Relaxed structures: Fm-3m Ir(111) on P-3m1 CaMg2N2(0001)

7 cells of Ir(111) on 4 of CaMg2N2(0001), with [3-1-2] along [11-20]; the film is strained by −1.7% and −1.7% in the plane and +1.0% along its normal. The learned potential PET-MAD placed the film on the substrate, for up to three pairs of terminations. DFT then relaxed up to 6 Å on each side of the interface, with the rest of the substrate held and the rest of the film rigid, and the same atoms of each slab alone.

The interface (Ca12Ir42Mg24N24), relaxed in r2SCAN+rVV10:
102
Lattice="7.0463 0 0 -3.5231 6.1023 0 0 0 44.8" pbc="T T F"
Mg 1.762 1.019 7.283
Mg 5.285 1.019 7.283
Mg 0 4.07 7.283
Mg 3.523 4.07 7.283
N 0.001 2.035 7.874
N 3.524 2.035 7.874
N -1.761 5.086 7.874
N 1.762 5.086 7.874
Ca 0.007 0.004 9.476
Ca 3.53 0.004 9.476
Ca -1.755 3.055 9.476
Ca 1.768 3.055 9.476
N 1.763 1.017 11.102
N 5.286 1.017 11.102
N 0.001 4.068 11.102
N 3.524 4.068 11.102
Mg 0.001 2.034 11.647
Mg 3.524 2.034 11.647
Mg -1.761 5.085 11.647
Mg 1.762 5.085 11.647
Mg 1.762 1.017 13.336
Mg 5.285 1.017 13.336
Mg 0 4.068 13.336
Mg 3.523 4.068 13.336
N 0 2.034 13.895
N 3.523 2.034 13.895
N -1.762 5.085 13.895
N 1.762 5.085 13.895
Ca 0 0 15.511
Ca 3.523 0 15.511
Ca -1.762 3.051 15.511
Ca 1.762 3.051 15.511
N 1.762 1.017 17.128
N 5.285 1.017 17.128
N 0 4.068 17.128
N 3.523 4.068 17.128
Mg 0 2.034 17.686
Mg 3.523 2.034 17.686
Mg -1.762 5.085 17.686
Mg 1.762 5.085 17.686
Mg 1.761 1.017 19.384
Mg 5.285 1.018 19.383
Mg -0.002 4.068 19.382
Mg 3.524 4.067 19.383
N 0.01 2.029 19.929
N 3.513 2.027 19.928
N -1.763 5.097 19.928
N 1.761 5.085 19.943
Ca 5.284 3.051 21.502
Ca 1.757 3.131 21.567
Ca 0.07 6.065 21.568
Ca 3.455 6.06 21.569
N 5.277 1.019 22.971
N 0 4.062 22.97
N 3.526 4.073 22.969
N 1.756 1.015 23.786
Mg -0.205 2.116 23.888
Mg 3.693 2.173 23.888
Mg -1.73 4.867 23.888
Mg 1.76 5.084 23.898
Ir 1.76 1.01 25.713
Ir 6.317 0.121 26.455
Ir 4.243 1.901 26.488
Ir -0.258 2.724 26.489
Ir 2.232 3.618 26.454
Ir -2.238 4.512 26.489
Ir 0.252 5.403 26.451
Ir 4.77 0.427 28.664
Ir 0.26 1.303 28.671
Ir 2.757 2.164 28.671
Ir 5.282 3.045 28.684
Ir 0.759 3.914 28.665
Ir 3.268 4.798 28.665
Ir -1.266 5.672 28.673
Ir 3.268 0.725 30.889
Ir 5.781 1.592 30.893
Ir 1.258 2.467 30.89
Ir 3.772 3.348 30.892
Ir -0.749 4.209 30.892
Ir 1.761 5.084 30.902
Ir -2.769 5.957 30.889
Ir 6.286 0.143 33.134
Ir 1.756 1.015 33.134
Ir 4.273 1.887 33.134
Ir -0.257 2.759 33.134
Ir 2.26 3.63 33.134
Ir -2.27 4.502 33.134
Ir 0.246 5.374 33.134
Ir 4.779 0.435 35.352
Ir 0.249 1.307 35.352
Ir 2.765 2.179 35.352
Ir 5.282 3.05 35.352
Ir 0.752 3.922 35.352
Ir 3.269 4.794 35.352
Ir -1.261 5.666 35.352
Ir 3.269 0.724 37.542
Ir 5.785 1.596 37.542
Ir 1.255 2.468 37.542
Ir 3.772 3.339 37.542
Ir -0.758 4.211 37.542
Ir 1.759 5.083 37.542
Ir -2.771 5.955 37.542

The strained slab of Fm-3m Ir(111) alone (Ir42), relaxed in r2SCAN+rVV10:
42
Lattice="7.0463 0 0 -3.5231 6.1023 0 0 0 25.6" pbc="T T F"
Ir 6.286 0.144 7.266
Ir 1.756 1.015 7.267
Ir 4.273 1.887 7.267
Ir -0.257 2.759 7.266
Ir 2.26 3.631 7.267
Ir -2.27 4.502 7.266
Ir 0.247 5.374 7.266
Ir 4.774 0.435 9.457
Ir 0.244 1.307 9.457
Ir 2.761 2.178 9.457
Ir 5.277 3.05 9.457
Ir 0.748 3.922 9.457
Ir 3.264 4.794 9.457
Ir -1.266 5.665 9.457
Ir 3.27 0.727 11.682
Ir 5.786 1.599 11.682
Ir 1.257 2.47 11.682
Ir 3.773 3.342 11.682
Ir -0.757 4.214 11.682
Ir 1.76 5.085 11.682
Ir -2.77 5.957 11.682
Ir 6.283 0.145 13.925
Ir 1.753 1.017 13.925
Ir 4.27 1.889 13.925
Ir -0.26 2.761 13.925
Ir 2.257 3.632 13.925
Ir -2.273 4.504 13.925
Ir 0.243 5.376 13.925
Ir 4.776 0.437 16.143
Ir 0.246 1.309 16.143
Ir 2.763 2.181 16.143
Ir 5.279 3.052 16.143
Ir 0.749 3.924 16.143
Ir 3.266 4.796 16.143
Ir -1.264 5.668 16.143
Ir 3.266 0.726 18.333
Ir 5.782 1.598 18.333
Ir 1.252 2.47 18.333
Ir 3.769 3.341 18.333
Ir -0.761 4.213 18.333
Ir 1.756 5.085 18.333
Ir -2.774 5.957 18.333
